Relaxed structures from a DFT study of a single Cu adatom on Cu(100) with a quarter monolayer of N

They can include metastable forms and reference structures, such as a clean host or a free molecule. Learned potentials proposed many of the starting structures, and made any amorphous part.

A clean slab (Cu80N4), relaxed in r2SCAN+rVV10 with the first 32 atoms held:
84
Lattice="10.0709 0 0 0 10.0709 0 0 0 23.9" pbc="T T F"
Cu 0 0 2
Cu 2.518 0 2
Cu 5.035 0 2
Cu 7.553 0 2
Cu 0 2.518 2
Cu 2.518 2.518 2
Cu 5.035 2.518 2
Cu 7.553 2.518 2
Cu 0 5.035 2
Cu 2.518 5.035 2
Cu 5.035 5.035 2
Cu 7.553 5.035 2
Cu 0 7.553 2
Cu 2.518 7.553 2
Cu 5.035 7.553 2
Cu 7.553 7.553 2
Cu 1.259 1.259 3.78
Cu 3.777 1.259 3.78
Cu 6.294 1.259 3.78
Cu 8.812 1.259 3.78
Cu 1.259 3.777 3.78
Cu 3.777 3.777 3.78
Cu 6.294 3.777 3.78
Cu 8.812 3.777 3.78
Cu 1.259 6.294 3.78
Cu 3.777 6.294 3.78
Cu 6.294 6.294 3.78
Cu 8.812 6.294 3.78
Cu 1.259 8.812 3.78
Cu 3.777 8.812 3.78
Cu 6.294 8.812 3.78
Cu 8.812 8.812 3.78
Cu 2.523 2.523 5.573
Cu 5.03 2.523 5.573
Cu 7.558 2.523 5.573
Cu 10.066 2.523 5.573
Cu 2.523 5.03 5.573
Cu 5.03 5.03 5.573
Cu 7.558 5.03 5.573
Cu 10.066 5.03 5.573
Cu 2.523 7.558 5.573
Cu 5.03 7.558 5.573
Cu 7.558 7.558 5.573
Cu 10.066 7.558 5.573
Cu 2.523 10.066 5.573
Cu 5.03 10.066 5.573
Cu 7.558 10.066 5.573
Cu 10.066 10.066 5.573
Cu 1.259 1.259 7.341
Cu 3.777 1.259 7.348
Cu 6.294 1.259 7.341
Cu 8.812 1.259 7.348
Cu 1.259 3.777 7.348
Cu 6.294 3.777 7.348
Cu 1.259 6.294 7.341
Cu 3.777 6.294 7.348
Cu 6.294 6.294 7.341
Cu 8.812 6.294 7.348
Cu 1.259 8.812 7.348
Cu 6.294 8.812 7.348
Cu 3.777 3.777 7.407
Cu 8.812 3.777 7.407
Cu 3.777 8.812 7.407
Cu 8.812 8.812 7.407
Cu 2.552 2.552 9.17
Cu 5.001 2.552 9.17
Cu 7.588 2.552 9.17
Cu 10.037 2.552 9.17
Cu 2.552 5.001 9.17
Cu 5.001 5.001 9.17
Cu 7.588 5.001 9.17
Cu 10.037 5.001 9.17
Cu 2.552 7.588 9.17
Cu 5.001 7.588 9.17
Cu 7.588 7.588 9.17
Cu 10.037 7.588 9.17
Cu 2.552 10.037 9.17
Cu 5.001 10.037 9.17
Cu 7.588 10.037 9.17
Cu 10.037 10.037 9.17
N 1.259 1.259 9.62
N 6.294 1.259 9.62
N 1.259 6.294 9.62
N 6.294 6.294 9.62

A clean slab (Cu80N4), relaxed in PBEsol with the first 32 atoms held:
84
Lattice="10.08 0 0 0 10.08 0 0 0 23.9215" pbc="T T F"
Cu 0 0 2.002
Cu 2.52 0 2.002
Cu 5.04 0 2.002
Cu 7.56 0 2.002
Cu 0 2.52 2.002
Cu 2.52 2.52 2.002
Cu 5.04 2.52 2.002
Cu 7.56 2.52 2.002
Cu 0 5.04 2.002
Cu 2.52 5.04 2.002
Cu 5.04 5.04 2.002
Cu 7.56 5.04 2.002
Cu 0 7.56 2.002
Cu 2.52 7.56 2.002
Cu 5.04 7.56 2.002
Cu 7.56 7.56 2.002
Cu 1.26 1.26 3.784
Cu 3.78 1.26 3.784
Cu 6.3 1.26 3.784
Cu 8.82 1.26 3.784
Cu 1.26 3.78 3.784
Cu 3.78 3.78 3.784
Cu 6.3 3.78 3.784
Cu 8.82 3.78 3.784
Cu 1.26 6.3 3.784
Cu 3.78 6.3 3.784
Cu 6.3 6.3 3.784
Cu 8.82 6.3 3.784
Cu 1.26 8.82 3.784
Cu 3.78 8.82 3.784
Cu 6.3 8.82 3.784
Cu 8.82 8.82 3.784
Cu 2.525 2.525 5.575
Cu 5.035 2.525 5.575
Cu 7.565 2.525 5.575
Cu 10.075 2.525 5.575
Cu 2.525 5.035 5.575
Cu 5.035 5.035 5.575
Cu 7.565 5.035 5.575
Cu 10.075 5.035 5.575
Cu 2.525 7.565 5.575
Cu 5.035 7.565 5.575
Cu 7.565 7.565 5.575
Cu 10.075 7.565 5.575
Cu 2.525 10.075 5.575
Cu 5.035 10.075 5.575
Cu 7.565 10.075 5.575
Cu 10.075 10.075 5.575
Cu 1.26 1.26 7.339
Cu 3.78 1.26 7.349
Cu 6.3 1.26 7.339
Cu 8.82 1.26 7.349
Cu 1.26 3.78 7.349
Cu 6.3 3.78 7.349
Cu 1.26 6.3 7.339
Cu 3.78 6.3 7.349
Cu 6.3 6.3 7.339
Cu 8.82 6.3 7.349
Cu 1.26 8.82 7.349
Cu 6.3 8.82 7.349
Cu 3.78 3.78 7.409
Cu 8.82 3.78 7.409
Cu 3.78 8.82 7.409
Cu 8.82 8.82 7.409
Cu 2.55 2.55 9.163
Cu 5.01 2.55 9.163
Cu 7.59 2.55 9.163
Cu 10.05 2.55 9.163
Cu 2.55 5.01 9.163
Cu 5.01 5.01 9.163
Cu 7.59 5.01 9.163
Cu 10.05 5.01 9.163
Cu 2.55 7.59 9.163
Cu 5.01 7.59 9.163
Cu 7.59 7.59 9.163
Cu 10.05 7.59 9.163
Cu 2.55 10.05 9.163
Cu 5.01 10.05 9.163
Cu 7.59 10.05 9.163
Cu 10.05 10.05 9.163
N 1.26 1.26 9.617
N 6.3 1.26 9.617
N 1.26 6.3 9.617
N 6.3 6.3 9.617

A clean slab (Cu80N4), relaxed in RPBE with the first 32 atoms held:
84
Lattice="10.3891 0 0 0 10.3891 0 0 0 24.6552" pbc="T T F"
Cu 0 0 2.063
Cu 2.597 0 2.063
Cu 5.194 0 2.063
Cu 7.792 0 2.063
Cu 0 2.597 2.063
Cu 2.597 2.597 2.063
Cu 5.194 2.597 2.063
Cu 7.792 2.597 2.063
Cu 0 5.194 2.063
Cu 2.597 5.194 2.063
Cu 5.194 5.194 2.063
Cu 7.792 5.194 2.063
Cu 0 7.792 2.063
Cu 2.597 7.792 2.063
Cu 5.194 7.792 2.063
Cu 7.792 7.792 2.063
Cu 1.299 1.299 3.9
Cu 3.896 1.299 3.9
Cu 6.493 1.299 3.9
Cu 9.091 1.299 3.9
Cu 1.299 3.896 3.9
Cu 3.896 3.896 3.9
Cu 6.493 3.896 3.9
Cu 9.091 3.896 3.9
Cu 1.299 6.493 3.9
Cu 3.896 6.493 3.9
Cu 6.493 6.493 3.9
Cu 9.091 6.493 3.9
Cu 1.299 9.091 3.9
Cu 3.896 9.091 3.9
Cu 6.493 9.091 3.9
Cu 9.091 9.091 3.9
Cu 2.604 2.604 5.747
Cu 5.188 2.604 5.747
Cu 7.798 2.604 5.747
Cu 10.383 2.604 5.747
Cu 2.604 5.188 5.747
Cu 5.188 5.188 5.747
Cu 7.798 5.188 5.747
Cu 10.383 5.188 5.747
Cu 2.604 7.798 5.747
Cu 5.188 7.798 5.747
Cu 7.798 7.798 5.747
Cu 10.383 7.798 5.747
Cu 2.604 10.383 5.747
Cu 5.188 10.383 5.747
Cu 7.798 10.383 5.747
Cu 10.383 10.383 5.747
Cu 1.299 1.299 7.559
Cu 3.896 1.299 7.571
Cu 6.493 1.299 7.559
Cu 9.091 1.299 7.571
Cu 1.299 3.896 7.571
Cu 6.493 3.896 7.571
Cu 1.299 6.493 7.559
Cu 3.896 6.493 7.571
Cu 6.493 6.493 7.559
Cu 9.091 6.493 7.571
Cu 1.299 9.091 7.571
Cu 6.493 9.091 7.571
Cu 3.896 3.896 7.654
Cu 9.091 3.896 7.654
Cu 3.896 9.091 7.654
Cu 9.091 9.091 7.654
Cu 2.623 2.623 9.448
Cu 5.169 2.623 9.448
Cu 7.817 2.623 9.448
Cu 10.364 2.623 9.448
Cu 2.623 5.169 9.448
Cu 5.169 5.169 9.448
Cu 7.817 5.169 9.448
Cu 10.364 5.169 9.448
Cu 2.623 7.817 9.448
Cu 5.169 7.817 9.448
Cu 7.817 7.817 9.448
Cu 10.364 7.817 9.448
Cu 2.623 10.364 9.448
Cu 5.169 10.364 9.448
Cu 7.817 10.364 9.448
Cu 10.364 10.364 9.448
N 1.299 1.299 9.895
N 6.493 1.299 9.895
N 1.299 6.493 9.895
N 6.493 6.493 9.895
